Relaxed structures from a DFT study of interstitial H near the interface of amorphous Al2O3 on amorphous SiO2

They can include metastable forms and reference structures, such as a clean host or a free molecule. Learned potentials proposed many of the starting structures, and made any amorphous part.

A periodic cell (Al52HO148Si35, net moment 1 μB), relaxed in r2SCAN:
236
Lattice="11 0 0 0 11 0 0 0 24.3453" pbc="T T T"
Al 5.357 1.066 0.123
Al 2.275 8.492 0.059
Al 2.485 2.972 0.184
O 2.846 6.39 0.253
Si 7.096 7.558 0.331
O 4.102 8.774 0.315
O 1.026 2.036 0.415
Si 8.923 5.314 0.414
O 4.085 2.241 0.515
Al 5.979 4.955 0.616
O 2.305 10.347 0.59
Al 0.804 0.292 0.756
Al 10.477 2.847 0.899
O 9.479 1.508 1.233
O 7.647 4.546 1.175
O 6.006 6.67 1.214
Al 9.86 8.034 1.276
O 8.028 8.402 1.383
O 9.679 6.215 1.576
Al 3.78 10.094 1.587
O 5.121 0.244 1.729
O 1.787 8.058 1.722
O 2.632 3.76 1.803
Al 2.365 6.396 1.979
O 5.433 4.195 2.087
Al 4.176 3.026 2.194
O 10.898 3.634 2.417
O 0.607 10.934 2.515
Al 8.494 1.311 2.607
O 10.457 8.677 2.752
O 7.463 10.902 2.848
Al 7.359 9.16 2.945
Al 1.224 9.26 2.929
Al 7.134 4.201 3
Al 10.327 5.271 2.98
O 1.191 5.597 2.999
Al 5.405 6.852 2.974
O 7.078 2.351 3.078
O 5.743 8.541 3.056
Al 1.499 3.742 3.224
O 3.664 6.503 3.226
O 3.049 9.926 3.176
Al 5.907 0.93 3.271
O 4.413 2.055 3.638
O 8.76 4.505 3.669
Al 0.304 0.93 3.939
O 1.644 2.046 3.903
O 9.583 1.414 4.004
O 6.357 5.681 3.959
O 8.339 8.425 4.176
O 10.171 6.34 4.357
Al 10.177 8.066 4.417
O 2.748 4.112 4.469
O 0.997 8.591 4.568
Al 3.862 10.307 4.686
O 5.533 10.898 4.7
Al 3.018 5.796 4.815
Al 3.147 2.377 5.001
O 10.886 3.328 5.449
Al 9.13 5.244 5.351
Al 9.415 2.401 5.461
O 0.226 10.945 5.473
O 2.981 0.562 5.596
O 3.57 8.833 5.637
O 4.408 5.732 5.841
Al 6.221 5.98 5.795
Al 7.872 8.256 5.881
O 8.367 3.691 6.045
Al 1.888 8.355 6.011
O 8.007 6.427 6.059
Al 6.488 0.081 6.247
O 2.001 6.619 6.175
O 6.102 7.758 6.236
O 9.837 8.4 6.239
O 7.961 10.086 6.169
Al 9.686 10.465 6.481
Al 1.589 0.184 6.593
O 6.555 1.72 6.623
O 3.537 2.983 6.703
O 10.3 5.51 6.742
O 9.481 1.27 6.792
Al 4.721 8.565 6.93
Al 10.999 3.966 7.048
O 6.108 4.638 7.059
Al 7.123 3.214 7.171
Al 4.344 4.576 7.286
O 5.583 10.046 7.285
O 1.69 9.552 7.371
Al 9.815 6.934 7.644
O 1.274 1.482 7.721
O 1.568 4.265 7.703
Al 1.855 5.976 7.899
O 10.134 10.509 8.219
Al 2.527 2.828 8.263
Al 10.517 1.346 8.365
O 10.146 3.149 8.401
O 3.569 5.907 8.361
O 0.46 6.998 8.485
O 8.752 8.147 8.541
O 3.992 8.786 8.56
O 8.725 5.724 8.784
O 7.375 3.323 8.978
O 4.261 3.64 8.999
Al 2.422 9.424 9.033
Al 5.713 9.647 9.024
Al 8.939 9.739 9.253
O 7.327 10.423 9.347
Al 8.992 4.075 9.372
Al 7.739 7.024 9.434
O 5.063 0.164 9.732
O 6.22 7.952 9.653
Al 5.842 3.671 9.854
O 1.925 2.757 9.951
O 2.428 10.895 9.985
Al 3.734 5.356 10.146
O 10.838 1.066 10.205
O 1.763 5.487 10.167
Al 0.681 6.913 10.262
O 1.896 8.245 10.321
O 5.632 5.312 10.423
Al 6.676 0.68 10.537
Al 1.586 1.272 10.834
O 8.299 1.264 10.947
O 9.782 4.175 10.925
O 9.522 9.899 10.866
O 5.926 2.434 11.133
O 4.011 6.894 11.133
Al 4.032 10.863 11.116
Si 9.654 0.447 11.23
O 7.783 6.772 11.168
Al 5.864 6.995 11.249
O 10.324 7.287 11.209
Al 1.515 3.986 11.276
Si 2.945 8.015 11.624
O 3.321 4.175 11.697
O 3.702 9.356 11.883
O 5.823 10.934 11.961
O 3.107 1.031 12.061
O 0.948 2.395 12.216
Si 9.059 7.105 12.173
O 7.598 4.004 12.289
Si 9.181 4.316 12.425
Si 6.438 2.981 12.633
O 0.904 4.994 12.594
O 10.184 0.653 12.744
O 2.015 7.409 12.776
O 6.013 7.78 12.821
O 9.266 5.783 13.077
O 8.584 8.281 13.172
Si 10.795 2.036 13.341
Si 3.698 4.037 13.295
O 9.752 3.233 13.45
O 5.303 3.879 13.359
Si 6.088 0.256 13.526
O 6.852 1.704 13.544
Si 1.653 6.015 13.558
Si 3.233 1.119 13.698
Si 7.086 8.425 13.828
O 3.1 2.701 14.024
O 3.068 5.326 14.056
O 4.639 0.51 14.2
O 6.878 10.025 14.166
O 2.098 0.185 14.363
O 0.692 6.469 14.749
O 0.176 1.756 14.881
O 7.058 7.71 15.281
Si 1.068 0.591 15.55
O 0.204 10.361 16.105
Si 10.996 6.482 16.181
O 9.788 5.405 16.32
O 10.388 7.948 16.506
O 1.94 1.207 16.742
Si 6.891 7.771 16.879
O 1.14 6.128 17.254
O 5.443 7.158 17.269
Si 10.712 9.336 17.259
O 7.088 9.339 17.368
O 8.175 1.109 17.596
Si 8.832 5.388 17.633
O 7.863 6.674 17.573
O 1.569 3.579 17.683
O 8.118 3.913 17.733
O 3.129 8.004 17.84
Si 1.814 2.049 18.095
O 9.455 9.915 18.073
Si 7.971 10.525 18.103
Si 1.894 5.074 18.192
O 3.48 5.433 18.154
Si 4.222 6.885 18.256
O 0.798 9.077 18.413
Si 8.008 2.486 18.511
O 3.197 1.955 18.934
O 9.761 5.679 18.924
Si 2.313 8.922 18.871
O 3.007 10.366 18.87
O 0.668 1.345 19.041
O 6.535 2.255 19.176
O 7.29 10.749 19.574
O 1.253 5.181 19.684
Si 3.347 0.608 19.827
O 9.084 2.571 19.753
O 4.66 7.086 19.823
Si 6.349 0.958 20.15
Si 10.774 5.649 20.167
O 4.844 0.442 20.301
O 2.416 8.244 20.342
Si 0.681 0.999 20.649
O 10.97 7.053 20.916
O 2.238 0.673 21.028
Si 3.686 7.528 21.049
O 10.69 10.813 21.12
Si 9.73 3.044 21.177
O 10.083 4.62 21.224
O 0.165 2.325 21.408
O 6.692 1.415 21.628
O 3.288 6.268 21.969
O 4.407 8.624 21.996
O 8.764 2.667 22.412
Si 0.007 7.66 22.418
O 9.804 8.75 22.46
Si 9.999 10.36 22.547
O 8.546 0.04 22.762
Si 7.764 1.453 22.817
O 1.394 8.289 22.947
H 10.819 5.508 23.035
O 2.459 4.132 23.284
Si 5.013 9.228 23.34
O 5.028 10.808 23.347
Si 3.395 5.435 23.352
O 10.659 6.388 23.405
O 4.939 5.004 23.624
O 6.456 8.534 23.603
O 10.9 10.708 23.798
O 7.995 6.411 23.928
O 6.917 1.74 24.163
O 9.879 4.153 24.263

A periodic cell (Al52HO148Si35, charge +1), relaxed in r2SCAN:
236
Lattice="11 0 0 0 11 0 0 0 24.3453" pbc="T T T"
Al 2.419 8.461 0.04
Al 5.334 1.008 0.126
Al 2.48 2.911 0.136
O 2.823 6.362 0.182
Si 7.114 7.409 0.224
O 4.217 8.69 0.34
O 1.029 1.937 0.353
Si 8.833 5.117 0.421
O 4.051 2.164 0.498
Al 5.938 4.794 0.592
O 2.442 10.307 0.598
Al 0.933 0.208 0.798
Al 10.512 2.812 0.842
O 7.601 4.325 1.121
O 9.382 1.589 1.151
O 6.069 6.532 1.159
O 8.102 8.321 1.198
Al 9.82 7.765 1.256
O 9.536 6.043 1.61
Al 3.899 9.975 1.641
O 5.146 0.21 1.736
O 1.847 8.023 1.666
O 2.611 3.696 1.76
Al 2.379 6.344 1.939
O 5.398 4.11 2.093
Al 4.138 2.938 2.186
O 10.901 3.541 2.393
O 0.649 10.863 2.528
Al 8.498 1.297 2.571
O 10.525 8.531 2.588
Al 7.4 9.122 2.821
O 7.497 10.857 2.77
O 1.152 5.55 2.886
Al 5.42 6.798 2.91
O 5.778 8.497 2.86
Al 1.279 9.191 2.899
Al 7.093 4.118 3.026
Al 10.3 5.145 2.986
O 7.071 2.288 3.114
Al 1.499 3.699 3.197
O 3.672 6.465 3.184
O 3.084 9.847 3.188
Al 5.918 0.878 3.273
O 4.403 1.992 3.636
O 8.735 4.412 3.655
Al 0.326 0.88 3.938
O 1.651 2.013 3.894
O 6.351 5.637 3.912
O 9.608 1.373 3.954
O 8.371 8.382 4.058
O 10.162 6.271 4.311
Al 10.193 7.998 4.342
O 2.748 4.097 4.422
O 0.981 8.532 4.518
Al 3.859 10.281 4.708
O 5.546 10.822 4.672
Al 3.031 5.772 4.809
Al 3.148 2.352 4.996
Al 9.129 5.194 5.344
Al 9.409 2.38 5.407
O 10.859 3.356 5.384
O 0.249 10.892 5.452
O 2.983 0.537 5.597
O 3.552 8.796 5.631
O 4.417 5.714 5.82
Al 6.223 5.952 5.761
Al 7.884 8.224 5.791
O 8.36 3.653 6.029
O 7.997 6.398 5.987
Al 1.863 8.322 5.995
O 1.994 6.584 6.148
O 6.098 7.746 6.133
O 7.974 10.05 6.083
Al 6.502 0.035 6.225
O 9.831 8.358 6.165
Al 9.691 10.434 6.441
Al 1.591 0.151 6.596
O 6.556 1.68 6.579
O 9.501 1.244 6.729
O 3.535 2.97 6.674
O 10.29 5.492 6.721
Al 4.726 8.519 6.909
Al 10.996 3.946 7.013
O 6.111 4.606 7.017
Al 7.115 3.173 7.15
Al 4.351 4.553 7.273
O 5.598 9.998 7.257
O 1.679 9.518 7.359
Al 9.817 6.913 7.63
O 1.268 1.469 7.692
O 1.565 4.239 7.669
Al 1.856 5.945 7.901
Al 2.529 2.809 8.248
O 10.12 10.49 8.18
Al 10.512 1.326 8.336
O 3.577 5.887 8.335
O 10.133 3.125 8.356
O 0.46 6.985 8.457
O 8.752 8.132 8.504
O 3.99 8.763 8.532
O 8.715 5.708 8.749
O 7.369 3.3 8.95
O 4.264 3.613 8.964
Al 2.425 9.402 9.025
Al 5.706 9.627 9.005
Al 8.933 9.722 9.228
Al 8.989 4.056 9.341
O 7.322 10.41 9.314
Al 7.739 7.011 9.409
O 6.216 7.933 9.618
O 5.054 0.141 9.712
Al 5.84 3.657 9.832
O 1.926 2.738 9.931
O 2.426 10.881 9.966
Al 3.734 5.348 10.132
O 1.762 5.471 10.117
O 10.834 1.05 10.173
Al 0.679 6.899 10.241
O 1.896 8.225 10.31
O 5.625 5.301 10.389
Al 6.67 0.666 10.512
Al 1.58 1.254 10.821
O 9.521 9.884 10.836
O 8.296 1.248 10.919
O 9.797 4.167 10.884
O 5.917 2.42 11.105
O 7.778 6.76 11.14
O 4.005 6.878 11.127
Al 4.03 10.852 11.111
Si 9.652 0.432 11.204
Al 5.862 6.985 11.227
O 10.313 7.274 11.17
Al 1.51 3.974 11.25
Si 2.939 8.001 11.622
O 3.317 4.17 11.667
O 3.703 9.339 11.866
O 5.817 10.934 11.941
O 3.079 0.991 12.075
Si 9.056 7.093 12.145
O 0.944 2.392 12.192
O 7.601 3.997 12.219
Si 9.183 4.306 12.382
Si 6.442 2.982 12.597
O 0.902 5.002 12.555
O 10.191 0.639 12.715
O 2.002 7.409 12.777
O 6.019 7.787 12.789
O 9.265 5.769 13.043
O 8.591 8.272 13.142
Si 10.789 2.027 13.315
O 5.312 3.893 13.317
Si 3.705 4.043 13.265
O 9.739 3.22 13.41
Si 6.103 0.264 13.502
O 6.865 1.712 13.511
Si 1.642 6.005 13.546
Si 3.245 1.122 13.709
Si 7.094 8.433 13.793
O 3.117 2.709 14.001
O 3.066 5.325 14.027
O 6.903 10.035 14.129
O 4.662 0.519 14.188
O 2.144 0.226 14.468
O 0.677 6.413 14.756
O 0.167 1.763 14.857
O 7.059 7.729 15.252
Si 1.053 0.637 15.592
O 0.216 10.372 16.109
Si 10.978 6.512 16.184
O 9.793 5.425 16.414
O 10.339 7.981 16.44
Si 6.875 7.836 16.842
O 1.797 1.276 16.857
O 5.411 7.263 17.234
Si 10.683 9.343 17.233
O 1.127 6.255 17.285
O 7.083 9.411 17.307
O 8.165 1.181 17.616
O 7.816 6.734 17.571
O 1.641 3.703 17.724
Si 8.829 5.495 17.72
O 8.163 4.001 17.912
O 3.198 8.275 17.901
O 9.445 9.966 18.046
Si 7.963 10.578 18.07
Si 1.827 2.175 18.172
Si 1.868 5.211 18.242
O 3.431 5.64 18.235
Si 4.221 7.068 18.267
O 0.725 9.011 18.414
Si 8.005 2.523 18.581
O 3.262 2.002 18.909
O 9.743 5.965 18.986
Si 2.217 8.982 18.959
O 6.528 2.279 19.238
O 2.68 10.482 19.234
O 0.719 1.622 19.26
O 7.289 10.752 19.551
O 1.17 5.258 19.722
O 4.703 7.226 19.832
Si 3.335 0.758 19.944
O 9.056 2.494 19.852
Si 6.35 0.94 20.154
Si 10.706 5.711 20.246
O 4.842 0.413 20.269
O 2.325 8.118 20.336
Si 0.786 1.296 20.863
Si 3.658 7.514 21.036
O 2.374 1.132 21.228
Si 9.599 3.129 21.248
O 9.865 4.697 21.17
O 10.972 6.918 21.283
O 10.99 10.993 21.411
O 0.045 2.499 21.641
O 6.689 1.312 21.659
O 3.323 6.208 21.919
O 4.289 8.625 22.035
O 9.828 8.937 22.346
O 8.557 2.883 22.462
Si 0.062 7.922 22.491
Si 10.09 10.507 22.685
O 8.701 0.279 22.853
Si 7.713 1.557 22.857
O 1.513 8.414 22.921
O 2.425 4.09 23.255
Si 3.385 5.374 23.296
Si 5.065 9.149 23.319
O 5.153 10.718 23.362
O 6.472 8.348 23.467
O 4.91 4.912 23.604
O 8.034 6.245 23.866
O 10.616 7.185 24.013
H 10.94 6.268 24.088
O 10.823 10.424 24.112
O 6.832 1.8 24.183
O 10.032 4.232 24.231

A periodic cell (Al52HO148Si35, charge +1), relaxed in HSE06:
236
Lattice="11 0 0 0 11 0 0 0 24.3453" pbc="T T T"
Al 5.428 1.029 0.101
Al 2.496 2.736 0.14
O 0.896 2.053 0.182
O 2.925 6.038 0.344
Si 7.004 7.494 0.292
O 3.843 8.976 0.258
O 4.16 2.226 0.412
Si 8.782 5.248 0.406
Al 5.914 4.869 0.616
O 2.241 10.785 0.725
Al 10.464 2.928 0.812
Al 0.485 0.451 0.953
O 7.567 4.404 1.128
O 5.948 6.586 1.188
Al 9.799 7.803 1.22
O 8.036 8.357 1.242
O 9.715 1.393 1.25
O 1.749 8.219 1.547
O 9.454 6.096 1.637
Al 3.7 10.219 1.605
O 5.12 0.265 1.716
O 2.563 3.486 1.727
Al 2.312 6.55 1.891
O 5.368 4.136 2.09
Al 4.156 2.928 2.164
O 10.849 3.587 2.382
Al 8.543 1.262 2.58
O 10.466 8.544 2.607
O 0.493 10.911 2.651
O 1.14 5.587 2.771
O 7.497 10.862 2.757
Al 5.354 6.839 2.946
O 5.783 8.503 2.941
Al 7.388 9.119 2.852
Al 1.184 9.263 2.915
O 7.1 2.298 3.006
Al 7.083 4.156 3.003
Al 10.273 5.207 2.955
Al 1.49 3.742 3.132
O 3.586 6.591 3.196
O 3.011 9.935 3.183
Al 5.929 0.896 3.252
O 4.404 2.011 3.631
O 8.709 4.455 3.663
O 1.615 2.068 3.9
O 6.297 5.649 3.912
O 9.544 1.397 4.02
Al 0.279 0.964 4.054
O 8.36 8.397 4.093
O 10.184 6.272 4.326
Al 10.162 8.004 4.349
O 2.734 4.148 4.357
O 0.947 8.564 4.521
Al 3.838 10.333 4.687
O 5.536 10.857 4.66
Al 3.011 5.816 4.782
Al 3.112 2.396 4.973
Al 9.106 5.206 5.338
Al 9.347 2.361 5.496
O 10.84 3.25 5.463
O 0.221 10.924 5.52
O 2.955 0.577 5.591
O 3.539 8.844 5.61
O 4.383 5.743 5.812
Al 6.193 5.967 5.755
Al 7.867 8.228 5.811
O 8.336 3.677 6.049
O 7.972 6.402 5.982
Al 1.856 8.359 5.979
O 1.976 6.619 6.128
O 7.957 10.049 6.106
Al 6.494 0.05 6.218
O 6.084 7.755 6.157
O 9.812 8.352 6.186
O 6.563 1.701 6.538
Al 9.671 10.421 6.487
Al 1.59 0.172 6.625
O 3.483 3.015 6.651
O 10.273 5.479 6.716
O 9.437 1.219 6.803
Al 4.712 8.559 6.886
Al 10.955 3.928 7.046
O 6.07 4.617 7
Al 7.075 3.195 7.15
Al 4.314 4.574 7.261
O 5.582 10.029 7.256
O 1.686 9.529 7.362
Al 9.8 6.902 7.632
O 1.255 1.478 7.725
O 1.522 4.253 7.687
Al 1.824 5.959 7.854
O 10.124 10.47 8.214
Al 2.503 2.835 8.251
O 3.528 5.881 8.331
Al 10.494 1.315 8.364
O 10.1 3.113 8.387
O 0.443 6.967 8.463
O 8.75 8.121 8.521
O 3.989 8.762 8.517
O 8.696 5.7 8.745
O 7.327 3.312 8.945
O 4.238 3.609 8.947
Al 2.427 9.393 9.026
Al 5.704 9.614 8.999
Al 8.929 9.706 9.252
O 7.316 10.386 9.326
Al 8.951 4.052 9.351
Al 7.731 7.003 9.413
O 6.209 7.919 9.616
O 5.054 0.12 9.717
Al 5.8 3.647 9.837
O 1.919 2.74 9.94
O 2.424 10.872 9.965
Al 3.699 5.352 10.127
O 10.829 1.035 10.19
O 1.749 5.464 10.164
Al 0.666 6.885 10.246
O 1.882 8.217 10.306
O 5.591 5.291 10.383
Al 6.664 0.641 10.52
Al 1.579 1.249 10.814
O 8.288 1.23 10.908
O 9.753 4.165 10.892
O 9.509 9.876 10.859
O 5.913 2.406 11.107
O 7.763 6.741 11.14
O 3.99 6.879 11.111
Al 4.021 10.835 11.105
Si 9.642 0.424 11.215
Al 5.842 6.969 11.213
O 10.298 7.259 11.177
Al 1.519 3.963 11.273
Si 2.922 7.99 11.618
O 3.323 4.157 11.674
O 3.674 9.332 11.867
O 5.804 10.913 11.943
O 3.089 0.997 12.053
Si 9.038 7.075 12.147
O 0.94 2.372 12.192
O 7.586 3.975 12.252
Si 9.164 4.294 12.393
Si 6.435 2.95 12.604
O 0.912 4.964 12.595
O 10.17 0.641 12.725
O 1.995 7.382 12.771
O 5.991 7.761 12.775
O 9.254 5.756 13.048
O 8.556 8.241 13.15
Si 10.785 2.022 13.314
O 5.308 3.851 13.332
Si 3.708 4.024 13.269
O 9.739 3.214 13.415
Si 6.084 0.235 13.503
O 6.856 1.675 13.51
Si 1.662 5.982 13.556
Si 3.24 1.112 13.684
Si 7.055 8.396 13.79
O 3.106 2.693 13.996
O 3.091 5.314 14.029
O 6.865 9.996 14.132
O 4.646 0.506 14.184
O 2.126 0.201 14.402
O 0.727 6.387 14.786
O 0.173 1.756 14.853
O 6.987 7.678 15.24
Si 1.062 0.612 15.546
O 0.225 10.354 16.063
Si 0.03 6.476 16.211
O 9.848 5.39 16.442
O 10.408 7.948 16.457
O 1.857 1.23 16.792
Si 6.866 7.777 16.835
Si 10.726 9.334 17.205
O 1.167 6.206 17.318
O 5.427 7.205 17.306
O 7.107 9.353 17.272
O 7.825 6.668 17.521
O 8.17 1.137 17.582
O 1.726 3.65 17.73
Si 8.872 5.475 17.734
O 3.226 8.236 17.925
O 8.261 3.959 17.963
O 9.47 9.938 17.997
Si 7.985 10.525 18.019
Si 1.93 2.111 18.11
Si 1.877 5.155 18.283
O 3.433 5.601 18.327
Si 4.229 7.026 18.331
O 0.786 9.088 18.386
Si 8.1 2.46 18.579
O 3.375 1.909 18.816
O 9.757 6.038 18.988
Si 2.248 8.952 18.977
O 0.85 1.535 19.208
O 6.661 2.249 19.32
O 2.793 10.405 19.346
O 7.325 10.675 19.499
O 1.107 5.15 19.731
O 9.206 2.338 19.801
Si 3.445 0.737 19.928
O 4.684 7.197 19.897
Si 6.468 0.874 20.17
O 4.941 0.444 20.312
Si 10.656 5.668 20.268
O 2.279 8.033 20.319
Si 0.929 1.372 20.822
O 9.69 4.629 21.05
Si 3.615 7.516 21.075
O 2.507 1.215 21.2
Si 9.707 3.051 21.171
O 10.996 6.703 21.434
O 0.074 0.198 21.508
O 0.293 2.718 21.464
O 6.899 1.108 21.676
O 3.317 6.2 21.985
O 4.243 8.677 21.995
O 10.021 8.949 22.058
O 8.837 2.597 22.445
H 1.881 3.894 22.412
Si 0.023 7.789 22.599
Si 10.244 10.411 22.651
Si 7.893 1.362 22.883
O 1.521 8.32 22.901
O 8.847 0.076 23.051
O 2.518 3.964 23.143
Si 4.867 9.253 23.337
O 5.057 10.82 23.305
Si 3.485 5.395 23.351
O 4.97 4.826 23.548
O 6.252 8.45 23.63
O 7.877 6.322 23.888
O 10.432 7.36 24.04
O 0.057 10.243 24.08
O 7.018 1.658 24.202
O 9.864 4.241 24.2
Al 1.934 9.141 24.34

A periodic cell (Al52HO148Si35, net moment 1 μB), relaxed in HSE06:
236
Lattice="11 0 0 0 11 0 0 0 24.3453" pbc="T T T"
Al 5.35 1.01 0.145
Al 2.41 8.365 0.068
Al 2.505 2.93 0.173
O 2.968 6.348 0.205
Si 7.123 7.406 0.266
O 1.064 1.956 0.405
Si 8.894 5.141 0.437
O 4.206 8.705 0.372
O 4.067 2.166 0.55
H 0.852 5.493 0.522
Al 6.009 4.806 0.598
O 2.379 10.255 0.625
Al 0.895 0.206 0.771
Al 10.524 2.799 0.873
O 9.453 1.53 1.211
O 7.652 4.343 1.169
O 6.061 6.532 1.184
Al 9.841 7.75 1.245
O 8.085 8.29 1.271
Al 3.844 9.999 1.623
O 5.139 0.189 1.745
O 9.569 6.021 1.657
O 1.856 7.936 1.703
O 2.638 3.746 1.793
Al 2.372 6.24 1.933
O 5.443 4.099 2.088
Al 4.162 2.964 2.219
O 10.939 3.566 2.405
O 0.629 10.839 2.515
Al 8.506 1.258 2.588
O 10.516 8.519 2.607
Al 7.399 9.088 2.845
O 7.489 10.831 2.791
Al 5.425 6.761 2.919
Al 1.265 9.156 2.872
Al 7.132 4.103 3.016
Al 10.325 5.141 3.03
O 5.796 8.448 2.957
O 7.086 2.263 3.115
O 1.225 5.527 3.094
Al 1.516 3.67 3.246
O 3.689 6.403 3.17
O 3.073 9.842 3.188
Al 5.923 0.856 3.269
O 4.416 1.974 3.643
O 8.762 4.367 3.705
Al 0.324 0.846 3.929
O 1.652 1.978 3.909
O 6.368 5.606 3.931
O 9.611 1.351 3.976
O 8.382 8.401 4.102
O 10.13 6.278 4.334
Al 10.187 8.002 4.344
O 2.804 4.027 4.446
O 0.972 8.544 4.521
Al 3.861 10.265 4.695
O 5.542 10.822 4.686
Al 2.998 5.736 4.758
Al 3.165 2.312 5.008
Al 9.418 2.386 5.403
O 10.876 3.344 5.397
Al 9.112 5.195 5.36
O 0.244 10.88 5.463
O 2.988 0.514 5.607
O 3.551 8.793 5.633
O 4.384 5.705 5.808
Al 6.199 5.941 5.757
Al 7.881 8.213 5.812
O 7.981 6.389 6.016
Al 1.865 8.316 5.977
O 8.379 3.646 6.072
O 1.98 6.577 6.125
O 7.968 10.039 6.121
Al 6.497 0.026 6.232
O 6.093 7.729 6.164
O 9.829 8.345 6.191
Al 9.686 10.434 6.442
Al 1.588 0.137 6.596
O 6.559 1.665 6.603
O 9.507 1.243 6.727
O 3.527 2.941 6.703
O 10.287 5.484 6.731
Al 4.722 8.517 6.906
Al 10.975 3.933 7.021
O 6.083 4.585 7.003
Al 7.102 3.167 7.15
Al 4.324 4.547 7.257
O 5.59 9.993 7.266
O 1.683 9.503 7.36
Al 9.812 6.915 7.622
O 1.265 1.45 7.702
O 1.546 4.229 7.677
Al 1.837 5.941 7.845
O 10.104 10.491 8.182
Al 10.506 1.317 8.327
Al 2.511 2.805 8.251
O 3.541 5.878 8.325
O 10.126 3.113 8.37
O 0.46 6.961 8.461
O 8.753 8.123 8.517
O 3.991 8.75 8.534
O 8.71 5.704 8.751
O 7.353 3.306 8.949
O 4.247 3.63 8.98
Al 2.424 9.381 9.023
Al 5.697 9.608 9.007
Al 8.92 9.717 9.223
Al 8.974 4.053 9.333
O 7.307 10.39 9.328
Al 7.739 7.004 9.411
O 6.216 7.918 9.622
O 5.043 0.116 9.722
Al 5.829 3.655 9.834
O 1.93 2.72 9.94
O 2.416 10.855 9.974
Al 3.719 5.33 10.114
O 10.825 1.036 10.169
O 1.757 5.446 10.158
Al 0.679 6.87 10.239
O 1.891 8.202 10.307
O 5.618 5.294 10.389
Al 6.655 0.644 10.518
Al 1.569 1.235 10.814
O 9.515 9.872 10.827
O 8.282 1.222 10.913
O 9.758 4.156 10.884
O 5.914 2.412 11.106
O 7.777 6.747 11.139
O 4.001 6.86 11.116
Al 4.013 10.825 11.113
Si 9.642 0.418 11.193
Al 5.855 6.968 11.218
O 10.318 7.25 11.178
Al 1.527 3.954 11.271
Si 2.931 7.972 11.615
O 3.324 4.15 11.682
O 3.688 9.312 11.865
O 5.795 10.924 11.944
O 3.07 0.967 12.076
Si 9.054 7.072 12.143
O 0.936 2.365 12.187
O 7.583 3.983 12.247
Si 9.165 4.288 12.383
Si 6.428 2.962 12.603
O 0.908 4.956 12.591
O 10.178 0.623 12.702
O 2.001 7.372 12.769
O 6.014 7.765 12.779
O 9.259 5.749 13.04
O 8.581 8.245 13.143
Si 10.777 2.006 13.303
O 5.305 3.865 13.335
Si 3.701 4.025 13.278
O 9.729 3.196 13.398
Si 6.086 0.245 13.502
O 6.847 1.69 13.512
Si 1.642 5.981 13.561
Si 3.237 1.102 13.706
Si 7.082 8.411 13.787
O 3.113 2.687 13.999
O 3.068 5.305 14.042
O 6.894 10.015 14.11
O 4.649 0.497 14.192
O 2.133 0.212 14.46
O 0.146 1.737 14.842
O 0.683 6.41 14.764
O 7.028 7.724 15.248
Si 1.06 0.647 15.592
Si 10.992 6.537 16.198
O 0.257 10.391 16.157
O 9.812 5.452 16.442
O 10.36 8.011 16.427
O 1.827 1.351 16.8
Si 6.865 7.847 16.84
O 5.398 7.304 17.249
O 1.151 6.306 17.285
O 7.1 9.422 17.283
Si 10.698 9.351 17.258
O 7.795 6.731 17.549
O 8.158 1.193 17.587
O 1.728 3.776 17.677
Si 8.843 5.53 17.747
O 8.199 4.023 17.937
O 3.218 8.35 17.939
O 9.448 9.985 18.037
Si 1.88 2.247 18.115
Si 7.967 10.594 18.053
Si 1.865 5.267 18.265
O 3.42 5.718 18.301
Si 4.225 7.134 18.308
O 0.723 8.996 18.44
Si 8.016 2.528 18.57
O 3.311 2.013 18.834
O 9.74 6.075 18.988
Si 2.209 9.008 19.006
O 0.76 1.745 19.195
O 6.534 2.293 19.214
O 2.614 10.525 19.269
O 7.279 10.769 19.521
O 1.104 5.256 19.705
O 9.062 2.441 19.828
Si 3.332 0.804 19.909
O 4.736 7.287 19.856
Si 6.339 0.953 20.125
O 4.834 0.416 20.205
Si 10.66 5.75 20.28
O 2.352 8.124 20.36
Si 0.809 1.425 20.798
O 9.714 4.71 21.066
Si 3.682 7.527 21.07
O 2.394 1.258 21.175
Si 9.577 3.139 21.209
O 10.98 0.138 21.279
O 10.976 6.837 21.397
O 6.642 1.315 21.638
O 0.078 2.635 21.57
O 3.41 6.189 21.92
O 4.31 8.627 22.07
O 9.951 8.999 22.114
O 8.559 2.831 22.418
Si 10.127 10.536 22.533
Si 0.009 7.878 22.618
O 8.69 0.235 22.738
Si 7.714 1.51 22.808
O 1.525 8.314 22.957
O 2.519 4.079 23.271
Si 3.479 5.361 23.302
Si 5.062 9.153 23.364
O 5.122 10.724 23.389
O 6.475 8.367 23.528
O 5.001 4.882 23.591
O 7.995 6.214 23.906
O 10.866 10.548 23.948
O 10.441 7.38 24.048
O 6.871 1.738 24.164
O 9.986 4.148 24.234
